Relaxed surfaces of Pd6InSnB (F-43m)

Miller indices refer to the conventional cell with roughly a = 8.2 Å. A slab's termination, or an adsorbate's site, needn't be the most stable one. Unless it was free, the lattice is the bulk crystal's, which may come from another functional.

A (111) slab (2 B, 2 In, 12 Pd and 2 Sn atoms), relaxed in RPBE with the first 9 atoms held:
18
Lattice="5.89 0 0 -2.945 5.1008 0 0 0 21.5811" pbc="T T F"
Sn 0 0 5.832
Pd 2.945 0.033 5.945
Pd 1.501 2.534 5.945
Pd 4.389 2.534 5.945
B 0 3.401 7.092
In 2.945 1.7 8.338
Pd 0 1.681 8.352
Pd -1.489 4.26 8.352
Pd 1.489 4.26 8.352
Pd 1.46 0.843 10.693
Pd 4.429 0.843 10.693
Pd 2.945 3.414 10.693
Sn 0 3.401 10.782
B 2.945 1.7 11.974
Pd -1.441 2.569 13.109
Pd 1.441 2.569 13.109
Pd 0 5.064 13.109
In 0 0 13.303

A (111) slab (2 B, 2 In, 12 Pd and 2 Sn atoms), relaxed in RPBE with the first 9 atoms held:
18
Lattice="5.89 0 0 -2.945 5.1008 0 0 0 21.5811" pbc="T T F"
In 0 0 5.755
Pd -1.434 2.572 5.965
Pd 1.434 2.572 5.965
Pd 0 5.057 5.965
B 2.945 1.7 7.083
Sn 0 3.401 8.338
Pd 1.456 0.84 8.352
Pd 4.434 0.84 8.352
Pd 2.945 3.42 8.352
Pd 0 1.687 10.696
Pd -1.484 4.257 10.696
Pd 1.484 4.257 10.696
In 2.945 1.7 10.757
B 0 3.401 11.969
Pd 2.945 0.03 13.118
Pd 1.499 2.535 13.118
Pd 4.391 2.535 13.118
Sn 0 0 13.213

A (111) slab with H added as an adsorbate (6 B, 1 H, 6 In, 36 Pd and 6 Sn atoms), relaxed in RPBE with the first 27 atoms held:
55
Lattice="0 10.2017 0 -8.8349 5.1008 0 0 0 21.5811" pbc="T T F"
Sn 0 0 5.832
Sn -2.945 5.101 5.832
Sn -5.89 10.202 5.832
Pd -4.389 2.534 5.945
Pd -1.501 2.534 5.945
Pd -5.89 5.134 5.945
Pd 0 5.134 5.945
Pd -7.334 7.635 5.945
Pd -4.446 7.635 5.945
Pd -1.444 7.635 5.945
Pd -2.945 10.235 5.945
Pd -7.391 12.736 5.945
B -5.89 3.401 7.092
B 0 3.401 7.092
B -2.945 8.501 7.092
In -2.945 1.7 8.338
In -5.89 6.801 8.338
In 0 6.801 8.338
Pd 0 1.681 8.352
Pd -7.379 4.26 8.352
Pd -4.401 4.26 8.352
Pd -1.489 4.26 8.352
Pd -2.945 6.782 8.352
Pd -7.346 9.361 8.352
Pd -4.434 9.361 8.352
Pd -1.456 9.361 8.352
Pd -5.89 11.883 8.352
Pd -1.451 0.858 10.703
Pd -2.928 3.416 10.703
Sn 0 3.401 10.717
Pd -4.414 5.949 10.684
Pd -1.477 5.929 10.703
Pd -7.384 5.958 10.703
Pd -5.907 8.516 10.703
Pd 0 8.505 10.684
Pd -7.358 11.029 10.703
Pd -4.421 11.05 10.684
Sn -5.89 3.401 10.765
Sn -2.945 8.501 10.765
B -5.879 6.795 11.982
B 0 6.813 11.982
B -2.956 11.896 11.982
Pd -4.439 2.592 13.107
Pd -1.422 2.58 13.109
Pd 0 5.042 13.109
Pd -5.915 5.061 13.107
Pd -1.52 7.649 13.107
Pd -7.413 7.681 13.109
Pd -4.396 7.693 13.107
Pd -2.92 10.162 13.107
Pd -7.315 12.75 13.107
In -2.978 5.12 13.262
In -5.857 10.221 13.262
In 0 10.163 13.262
H 0 3.401 14.084

A (111) slab with H added as an adsorbate (6 B, 1 H, 6 In, 36 Pd and 6 Sn atoms), relaxed in RPBE with the first 27 atoms held:
55
Lattice="0 10.2017 0 -8.8349 5.1008 0 0 0 21.5811" pbc="T T F"
In 0 0 5.755
In -2.945 5.101 5.755
In -5.89 10.202 5.755
Pd -4.455 2.572 5.965
Pd -1.434 2.572 5.965
Pd -5.89 5.057 5.965
Pd 0 5.057 5.965
Pd -7.4 7.673 5.965
Pd -4.379 7.673 5.965
Pd -1.511 7.673 5.965
Pd -2.945 10.158 5.965
Pd -7.324 12.774 5.965
B -2.945 1.7 7.083
B -5.89 6.801 7.083
B 0 6.801 7.083
Sn -5.89 3.401 8.338
Sn 0 3.401 8.338
Sn -2.945 8.501 8.338
Pd -1.456 0.84 8.352
Pd -2.945 3.42 8.352
Pd -7.379 5.941 8.352
Pd -4.401 5.941 8.352
Pd -1.489 5.941 8.352
Pd -5.89 8.521 8.352
Pd 0 8.521 8.352
Pd -7.346 11.042 8.352
Pd -4.434 11.042 8.352
Pd -1.477 4.239 10.691
Pd -7.374 4.259 10.701
Pd -4.415 4.282 10.712
Pd -8.809 6.783 10.712
In -5.89 6.801 10.724
Pd -2.946 6.787 10.701
Pd -4.446 9.338 10.712
Pd -7.35 9.358 10.701
Pd -1.48 9.361 10.691
Pd -5.878 11.904 10.691
In -2.945 1.7 10.758
In 0 6.801 10.756
B -0.005 3.404 11.979
B -2.939 8.504 11.979
B -5.89 13.596 11.979
Pd -1.456 2.467 13.127
Pd -4.353 2.607 13.127
Pd -5.961 5.157 13.125
Pd -4.431 7.562 13.125
Pd -1.455 7.616 13.127
Pd -7.278 7.684 13.125
Pd -8.813 10.234 13.127
Pd -3.026 10.229 13.127
Pd -7.401 12.755 13.127
Sn -2.882 5.068 13.191
Sn -0.06 10.164 13.191
Sn -5.893 10.273 13.191
H -5.89 6.801 14.079

A (111) slab with S added as an adsorbate (6 B, 6 In, 36 Pd, 1 S and 6 Sn atoms), relaxed in RPBE with the first 27 atoms held:
55
Lattice="0 10.2017 0 -8.8349 5.1008 0 0 0 21.5811" pbc="T T F"
Sn 0 0 5.832
Sn -2.945 5.101 5.832
Sn -5.89 10.202 5.832
Pd -4.389 2.534 5.945
Pd -1.501 2.534 5.945
Pd -5.89 5.134 5.945
Pd 0 5.134 5.945
Pd -7.334 7.635 5.945
Pd -4.446 7.635 5.945
Pd -1.444 7.635 5.945
Pd -2.945 10.235 5.945
Pd -7.391 12.736 5.945
B -5.89 3.401 7.092
B 0 3.401 7.092
B -2.945 8.501 7.092
In -2.945 1.7 8.338
In -5.89 6.801 8.338
In 0 6.801 8.338
Pd 0 1.681 8.352
Pd -7.379 4.26 8.352
Pd -4.401 4.26 8.352
Pd -1.489 4.26 8.352
Pd -2.945 6.782 8.352
Pd -7.346 9.361 8.352
Pd -4.434 9.361 8.352
Pd -1.456 9.361 8.352
Pd -5.89 11.883 8.352
Pd -1.458 0.842 10.685
Sn -5.89 3.401 10.73
Pd -2.957 3.406 10.705
Pd -7.361 5.938 10.705
Pd -4.419 5.938 10.705
Pd -1.487 5.942 10.685
Pd -5.89 8.519 10.685
Pd -7.352 11.059 10.705
Pd -4.428 11.059 10.705
Pd -8.823 13.608 10.705
Sn 0 3.401 10.782
Sn -2.945 8.501 10.782
B -2.917 1.684 11.983
B -5.89 6.833 11.983
B -0.028 6.785 11.983
Pd -4.458 2.574 13.099
Pd -1.451 2.59 13.119
Pd -5.89 5.054 13.099
Pd -7.407 7.65 13.119
Pd -4.373 7.65 13.119
Pd -1.494 7.691 13.119
Pd -8.811 10.163 13.119
Pd -2.969 10.163 13.119
Pd -7.322 12.775 13.099
In -0.05 0.029 13.266
In -2.894 5.13 13.266
In -5.89 10.143 13.266
S -5.89 3.401 14.878

A (111) slab with S added as an adsorbate (6 B, 6 In, 36 Pd, 1 S and 6 Sn atoms), relaxed in RPBE with the first 27 atoms held:
55
Lattice="0 10.2017 0 -8.8349 5.1008 0 0 0 21.5811" pbc="T T F"
In 0 0 5.755
In -2.945 5.101 5.755
In -5.89 10.202 5.755
Pd -4.455 2.572 5.965
Pd -1.434 2.572 5.965
Pd -5.89 5.057 5.965
Pd 0 5.057 5.965
Pd -7.4 7.673 5.965
Pd -4.379 7.673 5.965
Pd -1.511 7.673 5.965
Pd -2.945 10.158 5.965
Pd -7.324 12.774 5.965
B -2.945 1.7 7.083
B -5.89 6.801 7.083
B 0 6.801 7.083
Sn -5.89 3.401 8.338
Sn 0 3.401 8.338
Sn -2.945 8.501 8.338
Pd -1.456 0.84 8.352
Pd -2.945 3.42 8.352
Pd -7.379 5.941 8.352
Pd -4.401 5.941 8.352
Pd -1.489 5.941 8.352
Pd -5.89 8.521 8.352
Pd 0 8.521 8.352
Pd -7.346 11.042 8.352
Pd -4.434 11.042 8.352
In -2.945 1.7 10.735
Pd -0.034 1.664 10.736
Pd -4.369 4.239 10.736
Pd -7.34 4.267 10.69
Pd -1.466 4.262 10.667
Pd -2.971 6.813 10.69
In 0 6.801 10.743
Pd -7.36 9.324 10.69
Pd -1.466 9.34 10.667
Pd -4.432 9.4 10.736
Pd -5.903 11.902 10.667
In -5.89 6.801 10.754
B -0.027 3.395 11.983
B -2.937 8.527 11.983
B -5.872 13.582 11.983
Pd -1.705 2.819 13.121
Pd -5.759 5.116 13.121
Pd -0.008 5.148 13.109
Pd -7.415 7.531 13.121
Pd -1.427 7.635 13.109
Pd -4.495 7.757 13.121
Pd -2.596 10.269 13.121
Pd -4.534 12.416 13.121
Pd -7.399 12.721 13.109
Sn -8.678 5.02 13.189
Sn -2.953 5.277 13.189
Sn -6.038 10.106 13.189
S -2.945 1.7 14.859

A (111) slab with S added as an adsorbate (6 B, 6 In, 36 Pd, 1 S and 6 Sn atoms), relaxed in RPBE with the first 27 atoms held:
55
Lattice="0 10.2017 0 -8.8349 5.1008 0 0 0 21.5811" pbc="T T F"
Sn 0 0 5.832
Sn -2.945 5.101 5.832
Sn -5.89 10.202 5.832
Pd -4.389 2.534 5.945
Pd -1.501 2.534 5.945
Pd -5.89 5.134 5.945
Pd 0 5.134 5.945
Pd -7.334 7.635 5.945
Pd -4.446 7.635 5.945
Pd -1.444 7.635 5.945
Pd -2.945 10.235 5.945
Pd -7.391 12.736 5.945
B -5.89 3.401 7.092
B 0 3.401 7.092
B -2.945 8.501 7.092
In -2.945 1.7 8.338
In -5.89 6.801 8.338
In 0 6.801 8.338
Pd 0 1.681 8.352
Pd -7.379 4.26 8.352
Pd -4.401 4.26 8.352
Pd -1.489 4.26 8.352
Pd -2.945 6.782 8.352
Pd -7.346 9.361 8.352
Pd -4.434 9.361 8.352
Pd -1.456 9.361 8.352
Pd -5.89 11.883 8.352
Pd -2.897 3.42 10.719
Sn 0 3.385 10.749
Pd -7.389 5.935 10.708
Pd -4.411 5.944 10.681
Pd -1.48 5.941 10.683
Pd -5.938 8.521 10.719
Pd 0 8.515 10.698
Pd -7.355 11.041 10.683
Pd -4.424 11.044 10.681
Pd -1.446 11.036 10.708
Sn -2.948 8.494 10.771
Sn -5.887 13.595 10.771
B -5.889 6.794 11.961
B 0 6.805 11.964
B -2.946 11.895 11.961
Pd -1.504 2.651 13.133
Pd -5.911 5.051 13.076
Pd 0 5.079 13.089
Pd -1.523 7.625 13.109
Pd -4.389 7.666 13.102
Pd -7.331 7.752 13.133
Pd -2.924 10.152 13.076
Pd -7.312 12.726 13.109
Pd -4.446 12.767 13.102
In -2.987 5.131 13.285
In -5.848 10.232 13.285
In 0 9.967 13.492
S 0 1.941 14.856

A (111) slab (6 B, 6 In, 36 Pd and 6 Sn atoms), relaxed in RPBE with the first 27 atoms held:
54
Lattice="0 10.2017 0 -8.8349 5.1008 0 0 0 21.5811" pbc="T T F"
In 0 0 5.755
In -2.945 5.101 5.755
In -5.89 10.202 5.755
Pd -4.455 2.572 5.965
Pd -1.434 2.572 5.965
Pd -5.89 5.057 5.965
Pd 0 5.057 5.965
Pd -7.4 7.673 5.965
Pd -4.379 7.673 5.965
Pd -1.511 7.673 5.965
Pd -2.945 10.158 5.965
Pd -7.324 12.774 5.965
B -2.945 1.7 7.083
B -5.89 6.801 7.083
B 0 6.801 7.083
Sn -5.89 3.401 8.338
Sn 0 3.401 8.338
Sn -2.945 8.501 8.338
Pd -1.456 0.84 8.352
Pd -2.945 3.42 8.352
Pd -7.379 5.941 8.352
Pd -4.401 5.941 8.352
Pd -1.489 5.941 8.352
Pd -5.89 8.521 8.352
Pd 0 8.521 8.352
Pd -7.346 11.042 8.352
Pd -4.434 11.042 8.352
Pd -1.491 4.246 10.696
Pd -4.412 4.269 10.696
Pd -8.822 6.787 10.696
Pd -2.932 6.788 10.695
Pd -4.436 9.347 10.696
Pd -7.358 9.369 10.695
Pd -1.467 9.37 10.696
Pd -5.877 11.888 10.696
Pd -7.38 14.448 10.695
In -2.945 1.7 10.76
In -5.89 6.801 10.76
In 0 6.801 10.759
B -5.889 3.401 11.968
B 0 3.4 11.968
B -2.945 8.502 11.968
Pd -1.474 2.494 13.121
Pd -4.368 2.578 13.121
Pd -5.935 5.13 13.122
Pd -0.048 5.129 13.12
Pd -4.42 7.598 13.122
Pd -7.315 7.676 13.122
Pd -1.424 7.679 13.12
Pd -2.993 10.231 13.121
Pd -7.363 12.696 13.12
Sn -8.833 5.101 13.222
Sn -2.946 5.102 13.222
Sn -5.89 10.2 13.222
